Relaxed structures from a DFT study of Al on Ga's site at the perfect basal screw dislocation in GaN (P63mc)

They can include metastable forms and reference structures, such as a clean host or a free molecule. Learned potentials proposed many of the starting structures, and made any amorphous part.

The defect in the dipole's cell (AlGa287N288, charge +2), relaxed in r2SCAN:
576
Lattice="16.6421 -15.5336 1.5917 16.5744 15.5336 -1.592 0 0 12.7345" pbc="T T T"
N 23.27 7.443 -0.685
Ga 10.366 8.084 -0.632
N 12.206 7.45 -0.48
Ga 21.432 8.089 -0.519
N 21.436 10.042 -0.497
Ga 12.211 10.669 -0.491
N 21.431 4.876 -0.408
Ga 12.22 5.5 -0.421
N 17.739 7.458 -0.411
Ga 15.9 8.091 -0.404
N 15.9 10.042 -0.406
Ga 17.74 10.679 -0.4
Ga 21.404 2.926 -0.26
N 15.906 4.864 -0.318
Ga 17.743 5.509 -0.328
N 17.734 12.631 -0.324
Ga 15.896 13.265 -0.3
N 12.205 2.262 -0.186
Ga 15.9 2.916 -0.15
N 17.733 2.276 -0.144
N 15.931 -0.316 0.135
Ga 17.76 0.33 0.11
N 21.447 -0.315 0.197
Ga 12.239 0.317 0.182
N 3.861 2.275 0.208
Ga 29.743 2.914 0.196
N 17.771 -2.9 0.323
Ga 15.932 -2.267 0.3
Ga 23.253 0.352 0.274
N 12.246 -2.915 0.392
Ga 21.463 -2.268 0.416
N 10.429 -0.322 0.378
N 26.002 2.246 0.353
Ga 10.412 -2.27 0.536
N 23.3 -2.891 0.626
Ga 7.605 2.904 0.556
N 7.614 4.853 0.609
Ga 26.051 5.492 0.632
N 10.405 -5.496 0.657
Ga 23.309 -4.847 0.654
N 27.012 -5.498 0.936
Ga 6.7 -4.851 0.938
N 9.432 7.443 0.947
Ga 24.202 8.086 0.885
N 6.691 -2.893 0.965
Ga 24.215 2.905 1.037
N 24.223 4.853 0.984
Ga 9.443 5.49 0.961
Ga 27.021 -2.269 1.056
N 20.501 7.461 1.088
Ga 13.136 8.087 1.119
N 13.137 10.036 1.106
Ga 20.505 10.678 1.111
N 28.853 -2.916 1.2
Ga 4.853 -2.272 1.174
N 27.037 -0.323 1.213
N 9.393 2.246 1.24
N 13.148 4.859 1.194
Ga 20.503 5.513 1.185
N 14.975 7.453 1.188
Ga 18.662 8.095 1.174
N 18.664 10.045 1.183
Ga 14.977 10.675 1.188
Ga 6.642 0.349 1.318
N 18.666 4.872 1.271
Ga 14.984 5.503 1.261
N 14.974 12.626 1.276
Ga 18.658 13.266 1.276
N 4.837 -0.319 1.39
Ga 28.848 0.318 1.41
N 20.473 2.276 1.377
Ga 13.14 2.913 1.395
Ga 18.65 2.923 1.43
N 32.535 -0.317 1.455
Ga 1.148 0.328 1.48
N 14.973 2.271 1.457
N 15.001 -13.263 1.724
N 18.687 -0.314 1.728
Ga 15.002 0.322 1.71
Ga 20.511 0.341 1.742
Ga 18.679 -12.611 1.752
N 13.176 -0.321 1.788
N 28.812 2.263 1.778
Ga 4.793 2.926 1.839
N 18.699 -10.661 1.913
Ga 15.016 -10.029 1.922
N 15.01 -2.906 1.908
Ga 18.694 -2.266 1.907
Ga 26.987 2.909 1.947
N 13.181 -10.673 1.989
Ga 20.535 -10.02 1.998
N 15.009 -8.078 1.995
Ga 18.696 -7.438 2.009
N 18.7 -5.486 2
Ga 15.011 -4.858 1.996
N 20.532 -2.9 2.009
Ga 13.172 -2.272 1.958
N 24.296 -0.311 2.017
Ga 9.441 0.316 1.963
N 6.591 2.243 2.023
N 20.536 -8.071 2.094
Ga 13.169 -7.446 2.064
N 13.173 -5.496 2.079
Ga 20.54 -4.853 2.072
N 9.466 -8.09 2.238
N 9.464 -2.904 2.169
Ga 24.248 -2.256 2.228
N 26.997 4.851 2.184
Ga 6.663 5.49 2.191
Ga 24.236 -7.448 2.298
N 24.243 -5.492 2.267
Ga 9.471 -4.857 2.261
N 7.635 -5.492 2.509
Ga 26.08 -4.857 2.516
Ga 7.638 -2.258 2.547
N 23.27 7.444 2.498
N 26.071 -2.905 2.607
N 10.389 4.85 2.593
Ga 23.272 5.491 2.586
Ga 10.366 8.083 2.552
N 12.207 7.45 2.704
Ga 21.432 8.092 2.666
N 21.436 10.045 2.687
Ga 12.211 10.668 2.692
N 3.922 -2.902 2.765
Ga 29.779 -2.272 2.818
N 7.686 -0.311 2.759
Ga 26.051 0.319 2.813
N 23.201 2.243 2.754
Ga 10.38 2.907 2.829
N 21.431 4.876 2.776
Ga 12.221 5.5 2.763
N 17.738 7.458 2.772
Ga 15.899 8.092 2.78
N 15.9 10.042 2.778
Ga 17.74 10.68 2.784
Ga 21.404 2.927 2.934
N 15.906 4.865 2.866
Ga 17.742 5.509 2.857
N 17.734 12.631 2.86
Ga 15.896 13.266 2.883
N 2.076 -0.315 3.046
N 29.782 -0.322 2.987
Ga 3.9 0.338 3.031
N 12.207 2.262 2.997
N 17.728 2.275 3.044
Ga 15.897 2.916 3.035
Ga 31.608 0.323 3.064
N 17.757 -13.259 3.321
Ga 15.926 -12.617 3.331
N 15.929 -0.316 3.319
Ga 17.758 0.329 3.295
N 21.447 -0.318 3.383
Ga 12.24 0.317 3.365
N 3.861 2.275 3.391
Ga 29.745 2.914 3.38
N 15.939 -10.668 3.501
Ga 17.775 -10.024 3.51
N 17.77 -2.901 3.507
Ga 15.932 -2.268 3.484
Ga 23.252 0.351 3.458
N 26.001 2.246 3.537
N 21.465 -10.657 3.592
Ga 12.254 -10.032 3.605
N 17.773 -8.074 3.594
Ga 15.933 -7.441 3.587
N 15.935 -5.49 3.59
Ga 17.774 -4.853 3.584
N 12.247 -2.915 3.576
Ga 21.463 -2.27 3.6
N 10.429 -0.322 3.562
N 12.241 -8.082 3.664
Ga 21.466 -7.441 3.701
N 21.471 -5.488 3.68
Ga 12.244 -4.865 3.676
Ga 10.413 -2.27 3.72
Ga 7.605 2.904 3.739
Ga 10.399 -7.449 3.816
N 10.405 -5.496 3.84
Ga 23.309 -4.848 3.838
N 23.3 -2.892 3.81
N 7.614 4.853 3.793
Ga 26.051 5.491 3.815
N 23.304 -8.089 3.87
N 27.012 -5.498 4.12
Ga 6.7 -4.849 4.122
N 6.691 -2.893 4.149
Ga 9.443 5.49 4.145
N 9.432 7.443 4.13
Ga 24.202 8.086 4.069
Ga 27.021 -2.269 4.24
Ga 24.214 2.904 4.222
N 24.222 4.852 4.168
N 20.501 7.46 4.273
Ga 13.136 8.087 4.303
N 13.137 10.036 4.289
Ga 20.505 10.678 4.295
N 28.853 -2.916 4.384
Ga 4.853 -2.272 4.358
N 27.036 -0.323 4.397
N 9.393 2.246 4.423
N 13.148 4.859 4.378
Ga 14.984 5.504 4.445
Ga 20.502 5.513 4.37
N 14.975 7.453 4.372
Ga 18.662 8.095 4.358
N 18.664 10.045 4.367
Ga 14.976 10.675 4.372
Ga 6.642 0.349 4.502
N 18.665 4.872 4.454
N 14.974 12.626 4.46
Ga 18.658 13.267 4.46
N 4.837 -0.319 4.574
N 32.535 -0.317 4.639
Ga 28.847 0.318 4.594
N 14.972 2.271 4.643
N 20.472 2.275 4.571
Ga 13.14 2.913 4.58
Ga 18.649 2.923 4.615
Ga 1.148 0.328 4.663
N 15.002 -13.263 4.908
Ga 18.679 -12.611 4.936
N 18.686 -0.315 4.911
Ga 15.002 0.322 4.894
Ga 20.51 0.34 4.927
N 13.176 -0.321 4.972
N 28.811 2.263 4.962
Ga 4.793 2.926 5.023
N 18.699 -10.661 5.096
Ga 15.016 -10.029 5.106
N 15.01 -2.907 5.092
Ga 13.172 -2.273 5.142
Ga 18.694 -2.266 5.091
Ga 9.441 0.316 5.146
Ga 26.985 2.909 5.132
N 13.181 -10.673 5.174
Ga 20.535 -10.02 5.182
N 15.01 -8.078 5.179
Ga 13.169 -7.446 5.248
Ga 18.696 -7.438 5.193
N 18.7 -5.486 5.184
Ga 15.011 -4.858 5.18
N 20.532 -2.899 5.194
N 24.295 -0.311 5.2
N 6.592 2.243 5.206
N 20.536 -8.071 5.278
N 13.173 -5.496 5.263
Ga 20.54 -4.853 5.256
N 9.466 -8.09 5.421
Ga 9.471 -4.857 5.445
N 9.464 -2.904 5.352
Ga 24.248 -2.256 5.412
N 26.996 4.85 5.368
Ga 6.663 5.49 5.375
Ga 24.236 -7.448 5.482
N 24.243 -5.492 5.451
N 7.635 -5.492 5.692
Ga 26.08 -4.857 5.699
Ga 7.638 -2.258 5.731
N 23.269 7.442 5.682
Ga 10.366 8.084 5.736
N 26.071 -2.905 5.791
N 10.389 4.85 5.776
Ga 23.272 5.489 5.77
N 3.922 -2.902 5.949
N 7.686 -0.311 5.942
N 23.199 2.242 5.938
Ga 12.22 5.5 5.947
N 12.206 7.45 5.888
Ga 21.432 8.089 5.851
N 21.436 10.043 5.871
Ga 12.21 10.669 5.876
Ga 29.779 -2.272 6.002
Ga 26.05 0.319 5.997
Ga 10.379 2.908 6.013
N 21.43 4.875 5.961
Ga 17.743 5.509 6.041
N 17.739 7.458 5.956
Ga 15.9 8.092 5.964
N 15.9 10.042 5.962
Ga 17.74 10.679 5.968
N 17.734 12.631 6.043
Ga 21.402 2.926 6.127
N 15.907 4.864 6.05
Ga 15.896 13.265 6.067
N 2.076 -0.316 6.23
N 29.782 -0.322 6.171
Ga 3.9 0.338 6.214
Ga 31.608 0.322 6.248
N 12.205 2.262 6.181
N 17.731 2.275 6.232
Ga 15.899 2.916 6.221
N 17.758 -13.259 6.505
Ga 15.927 -12.617 6.515
N 15.93 -0.316 6.503
Ga 12.239 0.317 6.549
Ga 17.759 0.329 6.479
N 21.444 -0.315 6.569
Ga 23.251 0.352 6.64
N 3.861 2.275 6.575
Ga 29.744 2.914 6.564
N 15.939 -10.668 6.685
Ga 17.775 -10.024 6.694
N 17.771 -2.9 6.691
Ga 15.932 -2.268 6.668
N 10.429 -0.322 6.746
N 25.997 2.246 6.721
N 21.465 -10.657 6.775
Ga 12.253 -10.032 6.789
N 12.241 -8.082 6.847
N 17.773 -8.074 6.778
Ga 15.933 -7.441 6.77
N 15.935 -5.49 6.773
Ga 17.774 -4.853 6.768
N 12.246 -2.915 6.76
Ga 21.462 -2.268 6.785
Ga 21.466 -7.441 6.884
N 21.471 -5.488 6.864
Ga 12.244 -4.865 6.86
Ga 10.412 -2.27 6.904
Ga 7.605 2.904 6.923
Ga 10.399 -7.45 7
N 10.405 -5.497 7.024
Ga 23.309 -4.846 7.022
N 23.299 -2.89 6.994
N 7.614 4.853 6.976
Ga 26.05 5.491 7
N 23.304 -8.089 7.053
N 27.012 -5.497 7.304
Ga 6.7 -4.851 7.306
N 6.691 -2.893 7.333
Ga 9.443 5.49 7.328
N 9.432 7.443 7.314
Ga 24.2 8.083 7.254
Ga 27.02 -2.268 7.423
Ga 24.207 2.904 7.41
N 24.221 4.851 7.352
Ga 4.853 -2.272 7.541
N 20.502 7.455 7.459
Ga 13.136 8.087 7.487
Ga 18.664 8.093 7.542
N 13.137 10.036 7.473
Ga 20.505 10.678 7.479
N 28.852 -2.916 7.568
N 27.035 -0.322 7.581
N 9.393 2.246 7.607
N 13.147 4.859 7.562
N 18.666 4.871 7.638
Ga 14.984 5.504 7.628
Ga 20.506 5.505 7.56
N 14.975 7.453 7.556
N 18.665 10.044 7.551
Ga 14.976 10.675 7.555
N 14.974 12.626 7.643
Ga 18.658 13.266 7.643
Ga 6.642 0.349 7.685
N 4.837 -0.319 7.758
N 32.535 -0.317 7.822
Ga 1.148 0.328 7.847
Ga 28.846 0.318 7.778
N 14.97 2.27 7.826
N 20.49 2.292 7.787
Ga 13.139 2.913 7.763
Ga 18.656 2.922 7.802
N 15.001 -13.263 8.092
Ga 18.68 -12.611 8.119
N 18.689 -0.312 8.095
Ga 15.001 0.322 8.078
Ga 20.512 0.346 8.115
N 28.81 2.263 8.146
N 13.176 -0.321 8.155
Ga 4.793 2.926 8.206
N 18.699 -10.661 8.28
Ga 15.016 -10.029 8.29
N 15.01 -2.907 8.275
Ga 13.172 -2.273 8.325
Ga 18.695 -2.264 8.275
Ga 9.441 0.316 8.33
Ga 26.984 2.91 8.314
N 13.181 -10.673 8.357
Ga 20.535 -10.02 8.366
N 15.01 -8.078 8.362
Ga 13.169 -7.446 8.432
Ga 18.696 -7.438 8.377
N 13.173 -5.496 8.446
N 18.699 -5.486 8.368
Ga 15.011 -4.858 8.364
Ga 20.539 -4.854 8.439
N 20.532 -2.901 8.377
N 24.291 -0.303 8.385
N 6.591 2.243 8.39
N 20.536 -8.071 8.462
N 9.463 -2.904 8.536
N 9.465 -8.091 8.605
N 24.243 -5.492 8.635
Ga 9.471 -4.858 8.629
Ga 24.246 -2.251 8.597
N 26.996 4.85 8.551
Ga 6.663 5.49 8.558
Ga 24.236 -7.448 8.666
N 7.634 -5.494 8.877
Ga 26.079 -4.855 8.883
Ga 7.638 -2.258 8.914
N 23.266 7.436 8.866
Ga 10.366 8.084 8.919
N 26.07 -2.902 8.975
N 10.388 4.85 8.96
Ga 23.263 5.481 8.954
Ga 21.432 8.091 9.033
N 3.922 -2.902 9.133
N 7.686 -0.311 9.126
N 23.157 2.262 9.128
N 21.429 4.823 9.144
Ga 12.22 5.5 9.13
N 12.206 7.45 9.071
N 17.738 7.457 9.14
Ga 15.899 8.091 9.148
N 15.9 10.041 9.145
N 21.436 10.044 9.054
Ga 12.21 10.669 9.059
Ga 29.779 -2.272 9.186
Ga 26.048 0.32 9.181
Ga 10.379 2.908 9.197
N 15.905 4.864 9.234
Ga 17.742 5.508 9.224
Ga 17.74 10.678 9.151
N 17.734 12.63 9.227
Al 21.403 2.923 9.289
Ga 15.896 13.265 9.251
N 2.076 -0.316 9.414
N 29.782 -0.322 9.354
Ga 3.9 0.338 9.398
Ga 31.608 0.323 9.431
N 12.205 2.262 9.365
N 17.726 2.274 9.412
Ga 15.897 2.916 9.403
N 17.757 -13.259 9.689
Ga 15.926 -12.617 9.699
N 15.929 -0.317 9.687
Ga 12.239 0.316 9.733
Ga 17.758 0.33 9.662
Ga 29.744 2.915 9.747
N 21.447 -0.323 9.751
Ga 23.245 0.362 9.822
N 3.861 2.275 9.758
N 15.939 -10.668 9.868
Ga 17.775 -10.024 9.878
N 12.246 -2.915 9.943
N 17.771 -2.899 9.875
Ga 15.932 -2.268 9.851
N 10.428 -0.322 9.929
N 25.992 2.248 9.902
N 21.465 -10.657 9.959
Ga 12.253 -10.032 9.972
N 12.241 -8.082 10.031
N 17.773 -8.074 9.961
Ga 15.933 -7.441 9.954
N 15.936 -5.49 9.957
N 21.471 -5.488 10.047
Ga 12.244 -4.865 10.044
Ga 17.775 -4.852 9.951
Ga 21.463 -2.271 9.968
Ga 21.466 -7.441 10.068
Ga 10.412 -2.27 10.087
Ga 7.605 2.904 10.106
N 23.304 -8.089 10.237
Ga 10.399 -7.45 10.183
N 10.405 -5.497 10.207
Ga 23.309 -4.848 10.205
N 23.3 -2.892 10.178
N 7.614 4.853 10.16
Ga 26.049 5.492 10.182
Ga 24.2 8.083 10.435
N 27.012 -5.497 10.487
Ga 6.7 -4.85 10.489
N 6.691 -2.893 10.516
N 24.222 4.854 10.535
Ga 9.443 5.49 10.512
N 9.432 7.443 10.497
Ga 27.02 -2.267 10.607
Ga 24.206 2.905 10.582
N 20.504 7.453 10.637
Ga 4.853 -2.272 10.725
N 13.147 4.859 10.745
Ga 20.506 5.503 10.73
N 14.975 7.453 10.739
Ga 13.136 8.087 10.67
Ga 18.664 8.092 10.724
N 13.137 10.036 10.656
N 18.665 10.043 10.734
Ga 14.976 10.675 10.739
Ga 20.505 10.678 10.662
N 28.853 -2.916 10.751
N 27.036 -0.321 10.764
N 9.393 2.246 10.791
N 18.666 4.871 10.821
Ga 14.983 5.504 10.812
N 14.974 12.626 10.827
Ga 18.658 13.267 10.827
N 4.837 -0.319 10.941
Ga 6.642 0.349 10.869
N 20.498 2.291 10.889
Ga 13.139 2.913 10.947
N 32.535 -0.317 11.006
Ga 1.148 0.328 11.031
Ga 28.847 0.319 10.961
N 14.97 2.27 11.009
Ga 18.661 2.921 10.975
N 15.001 -13.263 11.275
Ga 18.679 -12.611 11.303
N 13.176 -0.321 11.339
N 18.691 -0.31 11.278
Ga 15.001 0.322 11.262
Ga 20.513 0.352 11.288
N 28.809 2.263 11.328
Ga 4.793 2.926 11.39
N 13.181 -10.673 11.541
N 18.699 -10.661 11.464
Ga 15.016 -10.029 11.473
Ga 20.535 -10.02 11.549
N 15.01 -8.078 11.546
Ga 15.011 -4.858 11.547
N 15.01 -2.906 11.459
Ga 13.172 -2.273 11.509
Ga 18.696 -2.262 11.458
Ga 9.441 0.316 11.514
Ga 26.983 2.91 11.497
N 20.536 -8.071 11.645
Ga 13.169 -7.446 11.615
Ga 18.696 -7.438 11.56
N 13.173 -5.496 11.63
N 18.7 -5.487 11.551
Ga 20.54 -4.854 11.623
N 20.532 -2.901 11.561
N 24.295 -0.309 11.567
N 6.591 2.243 11.574
N 9.463 -2.904 11.72
N 26.996 4.851 11.734
Ga 6.663 5.49 11.742
N 9.465 -8.09 11.788
Ga 24.236 -7.448 11.849
N 24.243 -5.492 11.818
Ga 9.471 -4.858 11.812
Ga 24.248 -2.254 11.778
N 7.634 -5.494 12.059
Ga 26.08 -4.856 12.066
Ga 7.638 -2.258 12.098
N 10.389 4.85 12.144
Ga 23.273 5.491 12.137
N 26.071 -2.904 12.158
N 3.922 -2.902 12.316
N 7.686 -0.311 12.309
N 23.202 2.243 12.305
Ga 29.779 -2.272 12.369
Ga 26.05 0.32 12.364
Ga 10.379 2.907 12.38
N 29.782 -0.321 12.538
N 2.076 -0.315 12.597
Ga 3.9 0.338 12.582
Ga 31.608 0.323 12.615
N 17.757 -13.259 12.872
Ga 15.926 -12.617 12.882
N 15.939 -10.668 13.052
N 21.465 -10.657 13.142
Ga 17.775 -10.024 13.061
N 17.773 -8.074 13.145
Ga 15.933 -7.441 13.138
N 15.936 -5.49 13.14
Ga 17.774 -4.852 13.134
Ga 12.253 -10.032 13.156
N 12.24 -8.082 13.214
N 21.471 -5.488 13.231
Ga 12.244 -4.865 13.227
Ga 21.466 -7.441 13.251
N 23.304 -8.089 13.42
Ga 10.399 -7.449 13.366
